Relaxed structures from a DFT study of Si3Ge (P-4m2) with In on 1.56% of the Ge sites (1.9×10²⁰ cm⁻³); ordered alloy, periodic array of neutral dopants, at the undoped r2SCAN lattice

They can include metastable forms, forms that only their symmetry keeps from distorting, and reference structures, such as a clean host or a free molecule. Many lattices were held, and may come from another functional.

A doped cell (63 Ge, 1 In and 192 Si atoms), relaxed in r2SCAN on the undoped crystal's lattice:
256
Lattice="0 15.5421 10.9852 15.5421 0 -10.9852 0 15.5421 -10.9852" pbc="T T T"
Si 13.593 13.572 -19.198
Si 13.603 15.542 -17.884
Ge 11.646 11.646 -16.461
Ge 11.66 15.542 -16.479
Si 11.648 9.708 -15.064
Si 7.775 13.598 -15.077
Si 11.656 13.599 -15.074
Si 7.775 17.486 -15.077
Si 11.656 17.485 -15.074
Si 11.648 21.377 -15.064
Si 13.6 5.824 -13.73
Si 9.708 9.709 -13.724
Si 13.597 9.712 -13.731
Si 5.831 13.599 -13.734
Si 9.715 13.6 -13.729
Si 13.599 13.599 -13.73
Si 9.715 17.484 -13.729
Si 13.599 17.485 -13.73
Si 13.597 21.372 -13.731
Si 13.601 7.77 -12.388
Si 9.712 11.656 -12.387
Si 13.599 11.656 -12.387
Si 5.856 15.542 -12.387
Si 9.725 15.542 -12.386
Si 13.602 15.542 -12.388
Si 9.712 19.428 -12.387
Si 13.599 19.428 -12.387
Si 13.601 23.315 -12.388
Ge 11.658 3.884 -10.985
Ge 7.771 7.771 -10.985
Ge 11.658 7.769 -10.986
Ge 3.884 11.658 -10.985
Ge 7.769 11.658 -10.985
Ge 11.656 11.656 -10.985
Ge 3.916 15.542 -10.996
Ge 7.789 15.542 -10.985
Ge 11.664 15.542 -10.984
Ge 7.769 19.426 -10.985
Ge 11.656 19.428 -10.985
Ge 11.658 23.315 -10.986
Si 11.663 1.941 -9.584
Si 7.774 5.83 -9.586
Si 11.657 5.827 -9.582
Si 3.885 9.715 -9.582
Si 7.768 9.712 -9.586
Si 11.656 9.712 -9.584
Si 3.879 13.601 -9.584
Si 7.77 13.601 -9.582
Si 11.656 13.599 -9.583
Si 3.879 17.483 -9.584
Si 7.77 17.483 -9.582
Si 11.656 17.485 -9.583
Si 3.885 21.369 -9.582
Si 7.768 21.372 -9.586
Si 11.656 21.372 -9.584
Si 7.774 25.255 -9.586
Si 11.657 25.257 -9.582
Si 11.663 29.143 -9.584
Si 0 13.501 -9.507
Si 0 17.583 -9.507
Si 9.718 1.942 -8.24
Si 13.593 1.97 -8.213
Si 5.833 5.834 -8.246
Si 9.714 5.827 -8.239
Si 13.599 5.831 -8.236
Si 1.943 9.711 -8.236
Si 5.828 9.715 -8.239
Si 9.709 9.708 -8.246
Si 13.6 9.715 -8.241
Si 1.949 13.572 -8.213
Si 5.824 13.6 -8.24
Si 9.712 13.597 -8.24
Si 13.599 13.599 -8.24
Si 1.949 17.512 -8.213
Si 5.824 17.485 -8.24
Si 9.712 17.488 -8.24
Si 13.599 17.485 -8.24
Si 5.828 21.37 -8.239
Si 9.709 21.376 -8.246
Si 13.6 21.369 -8.241
Si 9.714 25.257 -8.239
Si 13.599 25.253 -8.236
Si 9.715 3.885 -6.894
Si 13.582 3.9 -6.872
Si 5.829 7.772 -6.896
Si 9.713 7.77 -6.896
Si 13.598 7.775 -6.893
Si 1.961 11.642 -6.872
Si 9.708 11.648 -6.906
Si 5.827 11.657 -6.894
Si 13.599 11.656 -6.896
Si 1.939 15.542 -6.899
Si 5.825 15.542 -6.896
Si 9.712 15.542 -6.899
Si 13.599 15.542 -6.897
Si 1.961 19.442 -6.872
Si 5.827 19.427 -6.894
Si 9.708 19.436 -6.906
Si 13.599 19.428 -6.896
Si 5.829 23.312 -6.896
Si 9.713 23.314 -6.896
Si 13.598 23.309 -6.893
Si 9.715 27.199 -6.894
Si 13.582 27.184 -6.872
Ge 7.772 0 -5.494
Ge 3.896 3.896 -5.509
Ge 7.77 3.888 -5.495
Ge 11.646 3.896 -5.476
Ge 0 7.77 -5.492
Ge 3.888 7.772 -5.49
Ge 7.771 7.771 -5.493
Ge 11.655 7.77 -5.49
Ge 3.896 11.646 -5.476
Ge 11.646 11.646 -5.509
Ge 0 11.655 -5.49
Ge 7.772 11.655 -5.495
Ge 0 15.542 -5.492
Ge 3.882 15.542 -5.493
Ge 7.77 15.542 -5.494
Ge 11.655 15.542 -5.495
Ge 0 19.429 -5.49
Ge 3.896 19.438 -5.476
Ge 7.772 19.43 -5.495
Ge 11.646 19.439 -5.509
Ge 3.888 23.312 -5.49
Ge 7.771 23.313 -5.493
Ge 11.655 23.314 -5.49
Ge 7.77 27.197 -5.495
Si 3.9 1.961 -4.113
Si 0 5.825 -4.089
Si 3.885 5.827 -4.091
Si 7.77 5.829 -4.09
Si 0 9.712 -4.087
Si 3.894 9.708 -4.079
Si 7.772 9.713 -4.09
Si 11.657 9.715 -4.091
Si 0 13.599 -4.088
Si 3.886 13.599 -4.089
Si 7.767 13.598 -4.092
Si 11.642 13.582 -4.113
Si 0 17.485 -4.089
Si 3.886 17.485 -4.089
Si 7.767 17.486 -4.092
Si 11.642 17.503 -4.113
Si 0 21.372 -4.087
Si 3.894 21.377 -4.079
Si 7.772 21.371 -4.09
Si 11.657 21.369 -4.091
Si 0 25.259 -4.089
Si 3.885 25.257 -4.091
Si 7.77 25.255 -4.09
Si 3.9 29.124 -4.113
Si 1.97 1.949 -2.772
Si 13.572 13.593 -2.772
Si 13.572 17.491 -2.772
Si 5.831 1.943 -2.749
Si 1.942 5.824 -2.745
Si 5.827 5.828 -2.747
Si 9.708 5.833 -2.739
Si 1.945 9.712 -2.745
Si 5.834 9.709 -2.739
Si 9.715 9.714 -2.747
Si 13.6 9.718 -2.745
Si 1.943 13.599 -2.745
Si 5.827 13.6 -2.744
Si 9.711 13.599 -2.749
Si 1.943 17.485 -2.745
Si 5.827 17.484 -2.744
Si 9.711 17.485 -2.749
Si 1.945 21.372 -2.745
Si 5.834 21.375 -2.739
Si 9.715 21.37 -2.747
Si 1.942 25.261 -2.745
Si 5.827 25.256 -2.747
Si 13.501 15.542 -1.478
Si 1.941 3.879 -1.401
Si 5.827 3.885 -1.403
Si 1.941 7.77 -1.403
Si 5.83 7.768 -1.399
Si 9.712 7.774 -1.399
Si 1.943 11.656 -1.402
Si 5.83 11.656 -1.401
Si 9.715 11.657 -1.403
Si 13.601 11.663 -1.401
Si 1.94 15.542 -1.402
Si 5.817 15.542 -1.401
Si 9.686 15.542 -1.402
Si 1.943 19.428 -1.402
Si 5.83 19.428 -1.401
Si 9.715 19.427 -1.403
Si 13.601 19.421 -1.401
Si 1.941 23.315 -1.403
Si 5.83 23.316 -1.399
Si 9.712 23.31 -1.399
Si 1.941 27.205 -1.401
Si 5.827 27.199 -1.403
In 0 0 0
Ge 0 3.916 0.011
Ge 3.884 3.884 0
Ge 0 7.789 0
Ge 3.884 7.769 -0.001
Ge 7.771 7.771 0
Ge 0 11.664 -0.001
Ge 3.886 11.656 0
Ge 7.773 11.658 0
Ge 11.658 11.658 0
Ge 0 15.542 0
Ge 3.878 15.542 0.001
Ge 7.753 15.542 0
Ge 11.626 15.542 -0.011
Ge 0 19.421 -0.001
Ge 3.886 19.428 0
Ge 7.773 19.426 0
Ge 0 23.295 0
Ge 3.884 23.315 -0.001
Ge 0 27.168 0.011
Si 0 5.856 1.402
Si 0 9.725 1.401
Si 3.886 9.712 1.401
Si 0 13.602 1.402
Si 3.886 13.599 1.402
Si 7.773 13.601 1.403
Si 0 17.482 1.402
Si 3.886 17.485 1.402
Si 7.773 17.483 1.403
Si 0 21.359 1.401
Si 3.886 21.372 1.401
Si 0 25.228 1.402
Si 1.943 5.831 2.749
Si 1.942 9.715 2.744
Si 5.833 9.708 2.739
Si 1.943 13.599 2.745
Si 5.83 13.597 2.745
Si 9.718 13.6 2.745
Si 1.943 17.485 2.745
Si 5.83 17.488 2.745
Si 1.942 21.369 2.744
Si 1.944 7.775 4.092
Si 5.834 11.648 4.079
Si 1.943 11.656 4.089
Si 1.943 15.542 4.088
Si 5.83 15.542 4.087
Si 9.717 15.542 4.089
Si 1.943 19.428 4.089
Si 5.834 19.436 4.079
Si 1.944 23.309 4.092
Ge 0 7.772 5.494
Ge 3.896 11.646 5.476
Ge 0 11.66 5.494
Ge 0 15.542 5.492
Ge 3.887 15.542 5.49
Ge 0 19.424 5.494
Si 0 13.603 6.899
Si 0 17.481 6.899
Si 1.97 13.593 8.213
Si 2.041 15.542 9.507
